Relaxed point defects in CuPtIrSnSbInHf3 (P3m1)

Each is one defect in a periodic cell, named by the atoms that it adds and removes. Nearby atoms may have rearranged, and its site needn't be the most stable one. Unless it was free, the lattice is the bulk crystal's, which may come from another functional.

One Cu vacancy (Cu6Hf21In7Ir7Pt7Sb7Sn7), relaxed in r2SCAN:
62
Lattice="-4.4423 0 10.8549 -2.2211 -11.5413 0 19.9902 3.8471 -21.7099" pbc="T T T"
Hf 17.766 -5.266 -20.881
Sn 17.769 0.014 -19.082
Pt 17.771 2.566 -18.098
Hf 15.549 -6.414 -17.176
Hf 15.551 1.284 -17.178
Sb 13.326 -5.135 -15.315
Sb 15.547 -1.281 -15.324
Ir 13.326 -2.567 -14.484
Ir 15.548 1.291 -14.484
Hf 13.329 -0.006 -13.511
Hf 13.326 -7.694 -13.434
In 11.108 -6.413 -11.683
In 13.325 -2.59 -11.683
In 11.128 1.293 -11.682
Cu 8.89 -7.696 -10.826
Cu 11.102 -3.849 -10.826
Cu 13.33 -0.002 -10.826
Hf 8.881 -5.129 -9.991
Hf 11.106 -1.282 -9.996
Hf 13.446 2.632 -10.026
Sn 8.898 -7.7 -8.226
Sn 11.117 -3.855 -8.227
Sn 6.662 -3.834 -8.226
Sn 8.873 -0.006 -8.227
Pt 6.665 -8.977 -7.242
Pt 8.885 -5.13 -7.242
Pt 6.662 -1.282 -7.247
Pt 11.106 -1.282 -7.247
Hf 6.665 -6.413 -6.321
Hf 8.882 -2.565 -6.327
Hf 6.662 1.28 -6.325
Sb 6.669 -8.975 -4.46
Sb 4.444 -5.129 -4.468
Sb 6.663 -1.283 -4.47
Ir 2.221 -6.412 -3.633
Ir 6.672 -6.416 -3.628
Ir 4.441 -2.563 -3.628
Ir 6.666 1.283 -3.628
Hf 4.443 -7.692 -2.66
Hf 2.219 -3.848 -2.66
Hf 6.657 -3.846 -2.656
Hf 4.447 0.004 -2.656
In -0.002 -10.26 -0.828
In 2.221 -6.413 -0.843
In 4.422 -2.551 -0.827
Cu -0.004 -7.699 0.029
Cu 2.219 -3.842 0.028
Cu 4.442 0.003 0.029
Hf 2.104 -1.214 0.828
Hf 2.222 -8.975 0.864
Hf 0.001 -5.132 0.863
Sn -0.01 -7.702 2.629
Sn 0 0 2.596
Pt -2.222 -8.98 3.61
Pt 0 -5.131 3.611
Hf -2.221 -6.415 4.526
Hf -0.001 -2.562 4.53
Sb -2.222 -8.979 6.387
Sb -2.226 -1.279 6.395
Ir -4.45 -10.264 7.228
Hf -4.441 -7.696 8.195
In -4.442 -2.562 10.027
